Computed properties of Cu2Cd2PSb (R3m)

This crystal was modelled from Li2Cd2PSb (R3m; itself a constructed crystal) by replacing Li by Cu.

We optimised the atoms and lattice with plane-wave PBEsol in VASP, keeping the symmetry. For comparison we relaxed it with the machine-learned potential PET-OMat-S.

Computing times, on virtual CPUs of a shared Intel Xeon server
Method | k-points | One run
PBEsol (VASP) | 9×9×9 | 4.3 min on 1 CPU
HSE06 (VASP) | 5×5×5 | 25 min on 16 CPUs
N12-SX (VASP) | 5×5×5 | 20 min on 16 CPUs
PET-OMat-S | n/a | under 1 s on 1 CPU
One run is the wall time to compute the 6-atom cell from scratch, at fixed geometry with those k-points, plus any analysis of its bands, orbitals and charges, which differs between methods.

A machine-learned potential finds that this structure, once disturbed, distorts and gains at least 64 meV per atom. The formation energy's elemental references include orthorhombic P. The density of states is a broadened average over interpolated bands, and can be 20% or more from the value at the Fermi level itself.

Formation energy (eV/atom): PBEsol gives 0.155, PET-OMat-S gives 0.128
Volume per atom (Å³): PBEsol gives 20.35, PET-OMat-S gives 21.61
Density of states at E_F (states/eV per atom): PBEsol gives 0.26
Highest phonon at Γ (cm⁻¹): PBEsol gives 253, PET-OMat-S gives 251

It has no band gap in PBEsol. BEEF-vdW in the program VASP has no result, as it relaxes the crystal to another structure.

At 0 K, PBEsol finds a vibration that is very soft or unstable. In PBEsol it is unstable against its elements.

{"space_group": "R3m (No. 160, hexagonal axes)", "abc_angstrom": [4.147, 4.147, 24.601], "angles": [90, 90, 120], "sites": [["Cu", "3a", 0, 0, 0.9915], ["Cu", "3a", 0, 0, 0.5361], ["P", "3a", 0, 0, 0.87], ["Cd", "3a", 0, 0, 0.7672], ["Cd", "3a", 0, 0, 0.2579], ["Sb", "3a", 0, 0, 0.3705]]}